Relaxed structures: Pbam Ca2SnO4(101) on Amm2 BaTiO3(010)

1 cell of Ca2SnO4(101) on 3 of BaTiO3(010), with [10-1] along [10-1]; the film is strained by +4.9% and +0.8% in the plane and −2.2% along its normal. The learned potential PET-MAD placed the film on the substrate, for up to three pairs of terminations. DFT then relaxed up to 6 Å on each side of the interface, with the rest of the substrate held and the rest of the film rigid, and the same atoms of each slab alone.

The interface (21 Ba, 26 Ca, 115 O, 13 Sn and 21 Ti atoms), relaxed in r2SCAN+rVV10:
196
Lattice="3.9716 5.6833 0 -7.9432 5.6833 0 0 0 51.2" pbc="T T F"
O -5.959 7.101 6.671
O -1.988 7.101 6.671
O 1.984 7.101 6.671
Ba 0.003 0.006 7.731
Ba -3.968 5.689 7.731
Ba 0.003 5.689 7.731
O -3.977 3.015 7.828
O -0.005 3.015 7.828
O -3.977 8.698 7.828
Ti -1.976 2.628 7.914
Ti -5.948 8.311 7.914
Ti -1.976 8.311 7.914
O -5.961 4.432 9.214
O -1.989 4.432 9.214
O 1.982 4.432 9.214
O -1.985 1.513 9.334
O -5.957 7.196 9.334
O -1.985 7.196 9.334
O -0.003 0.065 10.664
Ba -3.969 2.854 10.714
Ba 0.003 2.854 10.714
Ti -5.951 5.599 10.66
Ti -1.98 5.599 10.66
Ti 1.992 5.599 10.66
O -3.975 5.748 10.664
O -0.003 5.748 10.664
Ba -3.969 8.537 10.714
O -1.986 1.513 12.124
O -5.957 4.354 12.077
O -1.986 4.354 12.077
O 1.986 4.354 12.077
O -5.957 7.196 12.124
O -1.986 7.196 12.124
Ba 0 0.007 13.518
Ti -1.986 2.783 13.518
O -3.972 2.919 13.518
O 0 2.919 13.518
Ba -3.972 5.691 13.518
Ba 0 5.691 13.518
Ti -5.957 8.466 13.518
Ti -1.986 8.466 13.518
O -3.972 8.603 13.518
O -1.986 1.513 14.912
O -5.957 7.196 14.912
O -1.986 7.196 14.912
O -5.957 4.354 14.958
O -1.986 4.354 14.958
O 1.986 4.354 14.958
O 0 0.078 16.352
Ba -3.972 2.849 16.352
Ba 0 2.849 16.352
Ti -5.957 5.625 16.352
Ti -1.986 5.625 16.352
Ti 1.986 5.625 16.352
O -3.972 5.761 16.352
O 0 5.761 16.352
Ba -3.972 8.532 16.352
O -5.957 4.354 17.746
O -1.986 4.354 17.746
O 1.986 4.354 17.746
O -1.986 1.513 17.792
O -5.957 7.196 17.792
O -1.986 7.196 17.792
Ba 0 0.007 19.186
Ti -1.986 2.783 19.186
O -3.972 2.919 19.186
O 0 2.919 19.186
Ba -3.972 5.691 19.186
Ba 0 5.691 19.186
Ti -5.957 8.466 19.186
Ti -1.986 8.466 19.186
O -3.972 8.603 19.186
O -1.988 1.51 20.582
O -5.972 4.359 20.582
O -5.976 7.223 20.577
O -1.983 7.208 20.569
O -1.978 4.356 20.657
O 1.976 4.354 20.677
O -0.028 0.074 22.016
Ba -3.952 2.862 21.988
Ba -0.012 2.877 21.991
Ti -5.921 5.583 21.998
Ti 2.061 5.631 22.042
O -4.024 5.771 22.007
Ba -3.946 8.533 22.022
Ti -1.922 5.662 22.075
O -0.015 5.773 22.079
O -5.986 4.322 23.314
O -1.926 1.487 23.442
O -2.031 7.179 23.407
O -2.022 4.431 23.496
O 1.97 4.436 23.532
O -6.002 7.138 23.509
Ti 1.938 2.787 24.733
O 0.024 8.48 24.687
Ti -1.944 2.678 24.818
O -0.065 3.11 24.78
Ba -3.911 5.74 24.792
Ba 0.032 5.772 24.925
Ti -1.838 8.495 24.881
O -4.126 8.745 24.952
Ba -7.834 5.737 25.063
O -5.771 4.372 25.899
O -1.885 1.552 26.196
O -2.127 7.274 26.222
O -6.113 7.692 26.361
O -3.268 4.175 27.149
Ca -4.139 8.498 27.331
Sn -5.115 4.634 27.799
Ca -1.858 5.71 27.95
O -3.139 10.621 27.986
Ca -2.276 2.559 28.438
O -0.312 3.818 28.433
O -4.442 6.48 28.371
Ca 0.947 1.673 28.557
O 0.082 6.677 28.572
O 2.407 3.529 29.182
Sn 1.114 5.073 29.185
O 2.751 6.42 29.648
O -5.023 4.04 29.738
O -2.314 5.596 30.079
Ca -3.529 10.198 30.176
Sn -4.228 6.015 30.446
Ca -0.968 7.489 30.552
O -6.18 6.515 30.688
O -3.543 7.933 31.096
O 0.713 5.19 31.172
O -2.868 2.579 31.288
Ca 1.92 3.045 31.558
Ca -1.456 4.451 31.832
Sn 2.249 6.673 31.75
O 3.373 5.025 32.139
O -0.202 2.363 32.451
O -4.044 5.464 32.457
O -1.305 6.852 32.738
Ca -6.443 5.883 32.945
Sn -3.237 7.378 33.122
Ca -4.005 3.192 33.298
O -5.169 7.908 33.507
O 1.672 6.705 33.795
O -2.475 9.289 33.837
O -1.898 4.042 34.124
Ca 2.88 4.52 34.336
Sn -0.768 2.387 34.512
Ca -0.44 5.941 34.686
O 0.367 0.734 34.898
O 0.768 3.751 35.229
O -3.029 6.857 35.187
O -0.335 8.24 35.516
Ca -5.473 7.271 35.723
Sn -2.267 8.767 35.901
Ca -3.035 4.58 36.076
O -4.198 9.296 36.285
O -1.33 2.41 36.574
O -5.476 4.994 36.615
O -0.927 5.43 36.902
Ca -0.122 0.225 37.114
Sn 0.203 3.776 37.29
Ca 0.53 7.329 37.465
O 1.337 2.123 37.676
O 1.738 5.139 38.007
O -2.059 8.245 37.965
O -3.336 3.945 38.294
Ca -4.503 8.659 38.502
Sn -5.268 4.471 38.679
Ca -2.065 5.969 38.854
O -3.228 10.684 39.063
O -0.36 3.799 39.352
O -4.506 6.382 39.394
O 0.022 6.836 39.639
Ca 0.913 1.653 39.941
Sn 1.158 5.184 40.034
Ca -2.473 3.104 40.213
O 2.311 3.584 40.518
O -1.283 0.977 40.571
O -4.99 3.932 40.724
O -2.31 5.309 41.054
Ca -3.438 10.041 41.342
Sn -4.261 5.833 41.429
Ca -1.046 7.341 41.577
O -6.175 6.343 41.856
O -3.468 7.749 41.897
O 0.621 5.412 42.084
O -2.999 2.608 42.548
Sn 2.306 6.776 42.573
Ca 1.814 3.287 42.844
Ca -1.427 4.595 43.046
O 3.225 5.162 43.215
O -0.304 2.458 43.26
O -3.833 5.375 43.481
O -1.41 6.814 43.938
Sn -3.312 7.504 43.938
Ca -6.653 5.97 44.052
O -2.484 9.374 44.146
Ca -4.362 3.249 44.228
O -5.168 7.7 44.528

The strained slab of Pbam Ca2SnO4(101) alone (26 Ca, 52 O and 13 Sn atoms), relaxed in r2SCAN+rVV10:
91
Lattice="3.9716 5.6833 0 -7.9432 5.6833 0 0 0 30.72" pbc="T T F"
O -3.338 4.141 6.736
Ca -4.141 8.585 7.037
O -2.041 8.155 7.124
Ca -1.857 5.871 7.231
Sn -5.189 4.343 7.329
O -3.118 10.704 7.325
O -4.667 6.465 7.782
O -0.26 3.709 8.007
O 0.184 6.676 8.041
Ca 0.861 1.564 8.218
Ca -2.379 2.878 8.423
O 2.431 3.556 8.703
Sn 1.107 5.073 8.685
O 2.784 6.432 9.173
O -5.03 4.1 9.363
O -2.332 5.502 9.413
Ca -3.496 10.187 9.676
Sn -4.244 6.017 9.84
Ca -1.09 7.486 9.92
O -6.197 6.536 10.205
O -3.515 7.915 10.527
O -2.872 2.583 10.739
O 0.719 5.19 10.679
Ca 1.907 3.059 11.047
Sn 2.25 6.665 11.228
Ca -1.472 4.516 11.324
O 3.385 5.01 11.612
O -0.203 2.362 11.907
O -4.002 5.486 11.889
O -1.306 6.852 12.194
Ca -6.444 5.883 12.401
Sn -3.238 7.378 12.579
Ca -4.006 3.192 12.754
O -5.17 7.908 12.963
O 1.671 6.705 13.252
O -2.476 9.288 13.293
O -1.898 4.042 13.58
Ca 2.879 4.519 13.792
Sn -0.768 2.387 13.968
Ca -0.441 5.941 14.143
O 0.366 0.734 14.354
O -3.03 6.856 14.643
O 0.767 3.751 14.685
O -0.336 8.24 14.972
Ca -5.474 7.271 15.18
Sn -2.268 8.766 15.357
Ca -3.036 4.58 15.532
O -4.199 9.296 15.741
O -1.331 2.41 16.03
O -5.477 4.993 16.072
O -0.928 5.43 16.358
Ca -0.123 0.224 16.57
Sn 0.202 3.775 16.746
Ca 0.529 7.329 16.921
O 1.336 2.122 17.132
O -2.059 8.245 17.421
O 1.737 5.139 17.463
O -3.337 3.945 17.751
Ca -4.504 8.659 17.958
Sn -5.269 4.471 18.135
Ca -2.066 5.968 18.311
O -3.229 10.684 18.519
O -0.36 3.799 18.808
O -4.507 6.382 18.85
O 0.021 6.835 19.095
Ca 0.912 1.653 19.397
Sn 1.157 5.183 19.49
Ca -2.474 3.104 19.669
O -1.284 0.976 20.027
O 2.31 3.584 19.975
O -4.991 3.931 20.18
O -2.311 5.309 20.51
Ca -3.439 10.04 20.798
Sn -4.262 5.833 20.885
Ca -1.047 7.341 21.033
O -6.176 6.343 21.312
O -3.468 7.749 21.353
O 0.62 5.411 21.54
O -3 2.608 22.005
Sn 2.305 6.775 22.029
Ca 1.813 3.287 22.3
Ca -1.428 4.595 22.502
O -0.304 2.458 22.716
O 3.224 5.161 22.671
O -3.834 5.375 22.937
O -1.411 6.813 23.394
Sn -3.313 7.503 23.394
Ca -6.654 5.97 23.508
O -2.484 9.374 23.602
Ca -4.362 3.249 23.684
O -5.169 7.699 23.984
